Relaxed structures from a DFT study of these cases:
- solid Ag(C10H22O5)(hfac) (C10H22O5 has SMILES COCCOCCOCCOCCOC); molecular crystal, 4 formula units per primitive cell
- gaseous Ag(C10H22O5)(hfac) (C10H22O5 has SMILES COCCOCCOCCOCCOC); 4 formula units per primitive cell

They can include metastable forms, forms that only their symmetry keeps from distorting, and reference structures, such as a clean host or a free molecule. Many lattices were held, and may come from another functional.

The crystal (AgC15H23O7F6), relaxed in rev-vdW-DF2 with the lattice free:
{"group": "P2_1/c", "cell": {"a": 14.174, "b": 16.886, "c": 8.444, "beta": 107.15}, "sites": [["Ag", "4e", 0.2202, 0.5835, 0.7466], ["C", "4e", 0.0153, 0.665, 0.4838], ["C", "4e", 0.0359, 0.0734, 0.8454], ["C", "4e", 0.0972, 0.7204, 0.4775], ["C", "4e", 0.1133, 0.5691, 0.0915], ["C", "4e", 0.186, 0.1707, 0.4289], ["C", "4e", 0.2034, 0.1061, 0.3095], ["C", "4e", 0.2646, 0.7216, 0.472], ["C", "4e", 0.2708, 0.1286, 0.2242], ["C", "4e", 0.2828, 0.5386, 0.1587], ["C", "4e", 0.2989, 0.0794, 0.1116], ["C", "4e", 0.3592, 0.676, 0.5403], ["C", "4e", 0.3685, 0.1172, 0.0215], ["C", "4e", 0.3805, 0.5715, 0.1539], ["C", "4e", 0.462, 0.6202, 0.7898], ["C", "4e", 0.4714, 0.6102, 0.971], ["F", "4e", 0.1283, 0.1447, 0.5212], ["F", "4e", 0.1403, 0.2363, 0.3436], ["F", "4e", 0.273, 0.1964, 0.5367], ["F", "4e", 0.3154, 0.1459, 0.8697], ["F", "4e", 0.4244, 0.1788, 0.1051], ["F", "4e", 0.4329, 0.0627, 0.9931], ["H", "4e", 0.0038, 0.6195, 0.3853], ["H", "4e", 0.0043, 0.0361, 0.7365], ["H", "4e", 0.0539, 0.1988, 0.036], ["H", "4e", 0.0573, 0.6099, 0.0171], ["H", "4e", 0.0606, 0.0356, 0.9569], ["H", "4e", 0.0755, 0.7464, 0.8589], ["H", "4e", 0.0937, 0.5078, 0.049], ["H", "4e", 0.1, 0.1069, 0.8314], ["H", "4e", 0.1121, 0.7362, 0.0801], ["H", "4e", 0.1174, 0.5747, 0.2239], ["H", "4e", 0.253, 0.7346, 0.339], ["H", "4e", 0.2676, 0.7215, 0.038], ["H", "4e", 0.2711, 0.0215, 0.6037], ["H", "4e", 0.2818, 0.5339, 0.289], ["H", "4e", 0.303, 0.1876, 0.2471], ["H", "4e", 0.3522, 0.6157, 0.4871], ["H", "4e", 0.3896, 0.6332, 0.2013], ["H", "4e", 0.4202, 0.707, 0.5091], ["H", "4e", 0.4411, 0.5355, 0.2342], ["H", "4e", 0.4506, 0.5622, 0.7257], ["H", "4e", 0.4614, 0.0753, 0.4682], ["H", "4e", 0.4691, 0.1469, 0.7232], ["H", "4e", 0.4785, 0.6688, 0.0326], ["O", "4e", 0.0407, 0.6268, 0.6425], ["O", "4e", 0.1553, 0.0429, 0.3014], ["O", "4e", 0.1844, 0.6744, 0.4918], ["O", "4e", 0.206, 0.5906, 0.068], ["O", "4e", 0.2736, 0.0093, 0.0682], ["O", "4e", 0.3791, 0.6704, 0.7168], ["O", "4e", 0.3852, 0.5706, 0.9865]]}

A free molecule (1 Ag, 15 C, 6 F, 23 H and 7 O atoms), relaxed in rev-vdW-DF2:
52
pbc="F F F"
H -0.981 -1.141 4.017
H -0.501 3.39 -1.227
H -1.455 3.159 0.282
H -2.273 3.728 -1.223
H 2.437 4.021 0.736
H 2.311 2.481 1.668
H 0.824 3.298 1.112
H -3.745 1.84 -0.96
H -2.824 1.145 0.418
H -4.103 -0.566 -0.95
H -3.107 -0.116 -2.379
H -2.206 -2.08 -2.641
H -2.775 -2.987 -1.195
H -0.378 -3.01 -0.346
H -0.601 -3.855 -1.919
H 1.817 -3.293 -2.543
H 1.908 -2.613 -0.874
H 3.552 -1.596 -2.574
H 2.119 -0.906 -3.417
H 3.678 1.446 0.088
H 3.77 2.844 -1.039
H 2.504 1.456 -2.758
H 4.111 0.792 -2.295
F -1.156 2.53 3.998
F -2.14 0.731 4.777
F -2.923 1.718 2.978
F -0.296 -3.996 2.014
F 1.649 -3.513 2.913
F -0.185 -3.319 4.1
O -1.678 1.725 -1.225
O -2.07 -1.05 -0.839
O 0.29 -1.965 -2.022
O -0.49 1.178 1.67
O 0.821 -1.49 1.231
C -0.556 -0.778 3.085
C -0.85 0.54 2.696
C 0.219 -1.673 2.322
O 1.857 2.343 -0.371
O 2.462 -0.195 -1.483
C -1.472 3.082 -0.818
C -1.768 1.367 3.629
C 0.345 -3.123 2.858
C 1.865 3.082 0.855
C -2.89 1.189 -0.684
C -3.114 -0.181 -1.273
C -2.012 -2.276 -1.568
C -0.634 -2.871 -1.41
C 1.651 -2.387 -1.926
C 2.507 -1.256 -2.441
C 3.172 1.954 -0.757
C 3.088 1.008 -1.929
Ag 0.226 0.19 -0.362

A free molecule (1 Ag, 15 C, 6 F, 23 H and 7 O atoms), relaxed in rev-vdW-DF2:
52
pbc="F F F"
H 2.502 -3.408 -0.612
H -1 2.232 -2.713
H 0.431 1.276 -3.241
H 0.469 3.079 -3.327
H -3.144 -0.567 -3.513
H -2.205 -1.711 -2.479
H -1.363 -0.359 -3.288
H 2.449 2.962 -1.962
H 2.32 1.187 -1.705
H 3.52 2.426 0.155
H 2.008 3.35 0.468
H 1.742 2.627 2.505
H 3.016 1.368 2.671
H 1.172 -0.386 2.766
H 1.111 0.812 4.107
H -1.426 0.508 4.261
H -1.163 -0.779 3.022
H -3.508 0.277 3.033
H -2.731 1.805 2.48
H -3.647 -1.235 -0.712
H -4.571 0.068 -1.54
H -3.613 1.72 0.148
H -4.658 0.44 0.859
F 1.732 -2.152 -3.999
F 3.31 -3.042 -2.762
F 3.22 -0.863 -3.024
F 1.92 -2.829 2.872
F 0.364 -4.26 2.273
F 2.392 -4.445 1.46
O 0.562 2.268 -1.404
O 1.908 1.318 0.897
O -0.306 1.074 2.59
O 0.674 -0.879 -1.789
O 0.046 -1.824 0.996
C 1.714 -2.664 -0.537
C 1.51 -1.81 -1.634
C 0.995 -2.585 0.671
O -2.493 0.202 -1.679
O -2.608 0.193 1.156
C 0.096 2.209 -2.756
C 2.451 -1.987 -2.851
C 1.427 -3.546 1.809
C -2.299 -0.66 -2.806
C 1.989 2.174 -1.333
C 2.413 2.387 0.099
C 1.99 1.568 2.301
C 1.002 0.676 3.012
C -1.355 0.3 3.174
C -2.64 0.701 2.492
C -3.662 -0.152 -0.944
C -3.696 0.633 0.345
Ag -0.368 0.301 -0.012
